Relaxed point defects in MgCdS2 (Pna21)

Each is one defect in a periodic cell, named by the atoms that it adds and removes. Nearby atoms may have rearranged, and its site needn't be the most stable one. Unless it was free, the lattice is the bulk crystal's, which may come from another functional.

Cl in place of one S atom (Cd12ClMg12S23, atomic moments summing to 0.5 μB), relaxed in r2SCAN:
48
Lattice="-7.0864 0 6.6258 0 -8.1749 6.6258 7.0864 8.1749 6.6258" pbc="T T T"
Cl 0.237 0.549 2.05
Mg -0.708 -1.271 3.325
S -0.572 -0.945 5.73
S 2.983 5.037 5.737
S -0.626 -5.159 5.848
S -4.184 1.087 5.844
S 2.9 1.078 5.988
S -0.664 2.997 5.952
Cd 0.606 -3.046 6.609
Cd -2.95 -0.979 6.714
Mg 0.567 1.025 6.672
Mg 4.113 3.078 6.659
S -3.009 3.216 9.036
S -2.786 -5.017 9.137
S 0.588 -2.863 9.147
S 0.507 0.978 9.114
S 4.072 3.14 9.103
S -6.409 -3.088 9.167
S 4.151 -1.047 9.19
S 0.64 5.147 9.188
S 4.106 7.064 9.165
S -3.068 -0.877 9.259
Cd -4.061 -7.084 9.903
Mg -4.055 -3.037 9.903
Mg 2.906 -3.017 9.919
Cd 6.473 3.024 9.912
Cd -0.646 3.082 9.939
Cd -0.271 -5.104 10.046
Mg -0.711 -0.952 9.963
Cd 2.909 1.035 9.959
Mg 2.93 5.099 9.993
Cd -4.39 1.329 10.068
S -4.099 -3.105 12.348
S -0.598 7.104 12.281
S -0.545 -0.979 12.409
S 3.036 5.06 12.441
S 2.918 1.106 12.529
S -0.654 2.985 12.506
Mg -6.548 -7.227 12.925
Mg -3.002 -5.085 13.235
Cd 4.118 -1.033 13.227
Cd 0.613 5.071 13.231
Cd 0.608 -3.091 13.266
Cd -2.943 -1.032 13.263
Mg 0.582 1.016 13.258
Mg 4.163 3.067 13.316
S 0.588 0.945 15.713
Mg -0.599 -1.056 16.479

Cl in place of one S atom (Cd24ClMg24S47, charge +1), relaxed in r2SCAN:
96
Lattice="-7.0864 -8.1749 -6.6258 -7.0864 8.1749 -6.6258 14.1728 0 -6.6258" pbc="T T T"
S 0.568 0.947 -17.455
Mg 2.953 -3.065 -16.575
Mg -0.577 -1.059 -16.583
Cd -4.195 0.996 -16.577
Cd 2.97 1.002 -16.554
S -4.075 -3.121 -14.11
S 3.005 -3.116 -14.129
S -7.607 -0.973 -14.109
S -0.531 -0.949 -14.14
S 2.99 5.052 -14.134
S -4.157 1.074 -14.029
S 2.913 1.091 -14.012
S -0.624 3.01 -13.983
Mg 4.099 -5.114 -13.281
Cd 0.6 -3.06 -13.266
Cd -10.01 -1.024 -13.268
Cd -2.921 -1.021 -13.258
Cd 4.12 -1.017 -13.257
Mg -6.483 1.022 -13.265
Mg 4.135 3.068 -13.254
Mg 0.602 1.01 -13.234
Mg -2.972 3.054 -13.235
Cd 0.614 5.12 -13.218
S 0.518 -7.219 -10.818
S -2.992 -5.061 -10.812
S 4.057 -5.046 -10.831
S 7.636 0.947 -10.82
S -6.537 0.965 -10.818
S 0.546 0.968 -10.798
S -10.099 3.117 -10.822
S -2.988 3.113 -10.8
S 4.083 3.125 -10.812
S 0.639 -3.01 -10.714
Cl 7.747 -2.985 -10.696
S -9.997 -1.09 -10.706
S -2.895 -1.075 -10.702
S 4.189 -1.099 -10.707
S 7.724 5.148 -10.713
S 0.644 5.162 -10.689
S 4.183 7.104 -10.701
S -6.445 -3.014 -10.64
Cd -7.709 -5.145 -9.984
Mg -4.086 -3.065 -9.962
Mg -7.678 -1.009 -9.971
Cd -0.601 -5.101 -9.945
Mg 2.944 -3.057 -9.93
Mg 10.148 -3.063 -9.92
Mg -0.571 -1.029 -9.948
Mg 6.468 -0.958 -9.921
Cd -4.143 1.011 -9.946
Cd 2.942 1.02 -9.94
Cd 10.031 1.03 -9.935
Cd -7.677 3.064 -9.949
Cd -0.6 3.069 -9.914
Cd 6.475 3.067 -9.941
Mg -4.116 5.104 -9.948
Mg 2.968 5.114 -9.929
Mg -0.585 7.138 -9.93
Cd 6.309 -5.389 -9.835
S -4.03 -3.115 -7.49
S 3.025 -3.127 -7.495
S -0.51 -0.97 -7.503
S 6.561 -0.975 -7.508
S -7.643 -0.933 -7.496
S -4.075 5.054 -7.503
S -7.627 7.206 -7.506
S -4.165 -7.099 -7.396
S -7.739 -5.199 -7.389
S -0.613 -5.17 -7.39
S -4.169 1.072 -7.39
S 2.928 1.072 -7.391
S 9.992 1.065 -7.387
S -7.722 3.012 -7.393
S -0.622 3.007 -7.357
S 6.454 3.011 -7.392
Cd -6.476 -3.081 -7.047
Mg -6.481 -7.171 -6.659
Mg -2.93 -5.138 -6.642
Cd 0.629 -3.076 -6.629
Cd -2.891 -0.982 -6.635
Cd 4.151 -1.022 -6.623
Cd 11.244 -1.018 -6.628
Mg 0.604 1.02 -6.633
Mg 7.665 1.032 -6.635
Mg -6.484 1.051 -6.64
Mg -2.957 3.064 -6.643
Mg 4.132 3.061 -6.632
Cd -6.465 5.102 -6.641
Cd 0.623 5.102 -6.6
S 0.549 0.947 -4.184
S -3.01 3.125 -4.192
S 0.645 -3.019 -4.076
S -2.915 -1.07 -4.077
S 4.186 -1.088 -4.074
Mg -0.573 -1.041 -3.327
Cd 2.952 1.011 -3.328

Cl in place of one S atom (Cd24ClMg24S47, charge -1), relaxed in r2SCAN:
96
Lattice="-7.0864 -8.1749 -6.6258 -7.0864 8.1749 -6.6258 14.1728 0 -6.6258" pbc="T T T"
S 0.541 0.955 -17.451
Mg 2.97 -3.032 -16.572
Cd 2.899 1.045 -16.56
Mg -0.595 -0.958 -16.546
Cd -4.157 1.054 -16.531
S -0.605 3.114 -14.313
S -4.105 -3.091 -14.15
S 2.995 -3.11 -14.126
S -7.63 -0.933 -14.14
S -0.56 -0.907 -14.099
S -4.182 1.123 -13.974
S 2.921 1.078 -13.994
S 3.103 5.049 -13.973
Mg 0.546 1.161 -13.373
Mg -2.865 3.107 -13.363
Cd 0.595 5.138 -13.377
Mg 4.08 -5.152 -13.29
Cd 4.211 -1.023 -13.272
Cd 0.615 -3 -13.231
Cd -10.01 -1.002 -13.226
Cd -2.961 -0.999 -13.243
Mg -6.519 1.055 -13.244
Mg 4.174 3.023 -13.203
Cd 7.47 -3.375 -12.786
S 4.005 -5.059 -10.851
S 0.49 1.026 -10.894
S -2.993 3.147 -10.885
S -3.014 -4.985 -10.783
S -6.56 0.947 -10.793
S 7.59 1.187 -10.818
S 4.063 3.134 -10.767
S -10.098 3.176 -10.771
S 0.617 5.206 -10.774
S 0.51 -7.166 -10.749
S -6.476 -3.012 -10.715
S 0.628 -2.954 -10.677
S -2.948 -1.085 -10.678
S 4.187 -1.051 -10.687
S -9.966 -1.043 -10.667
S 7.729 5.256 -10.692
S 4.168 7.131 -10.662
Cd 6.645 -4.75 -10.54
Mg 2.972 -3.062 -9.963
Cl 8.296 -2.012 -10.009
Mg -0.609 -0.97 -9.984
Cd 2.865 1.022 -9.976
Cd 9.996 1.001 -9.953
Cd -4.144 1.058 -9.972
Cd -7.68 3.065 -9.952
Cd -0.617 3.131 -9.965
Mg -4.116 5.108 -9.956
Mg 2.926 5.143 -9.98
Mg -0.597 7.166 -9.963
Cd -0.619 -5.047 -9.907
Cd 6.45 3.236 -9.878
Mg -4.192 -3.046 -9.841
Mg 10.431 -2.931 -9.753
Mg -7.652 -1.049 -9.842
Mg 6.396 -0.646 -9.774
S -7.854 -5.376 -7.567
S 2.986 -3.1 -7.511
S -0.571 -0.948 -7.537
S -4.079 5.075 -7.51
S -7.603 7.163 -7.507
S -4.264 -3.117 -7.394
S -7.547 -1.091 -7.395
S 6.432 -0.868 -7.355
S 9.918 1.042 -7.398
S -4.188 1.079 -7.41
S 2.874 1.128 -7.413
S -7.698 2.983 -7.396
S -0.66 3.042 -7.412
S -4.17 -7.075 -7.349
S -0.677 -5.133 -7.347
S 6.426 3.078 -7.329
Cd -2.984 -1.058 -6.661
Mg 0.552 1.045 -6.682
Mg -2.99 3.068 -6.66
Mg -6.519 -7.175 -6.636
Mg -3.02 -5.042 -6.604
Cd 0.593 -3.036 -6.644
Cd 4.032 -0.982 -6.571
Cd 11.279 -0.953 -6.585
Mg -6.515 0.981 -6.635
Mg 7.63 1.086 -6.558
Mg 4.088 3.107 -6.613
Cd -6.467 5.075 -6.614
Cd 0.594 5.137 -6.631
S 0.63 0.994 -4.255
S -3.071 3.138 -4.237
S 0.654 -3.01 -4.085
S -2.72 -0.956 -4.11
S 4.147 -1.054 -4.029
Cd -0.659 3.043 -3.422
Mg -0.445 -0.958 -3.319
Cd 2.97 1.079 -3.268
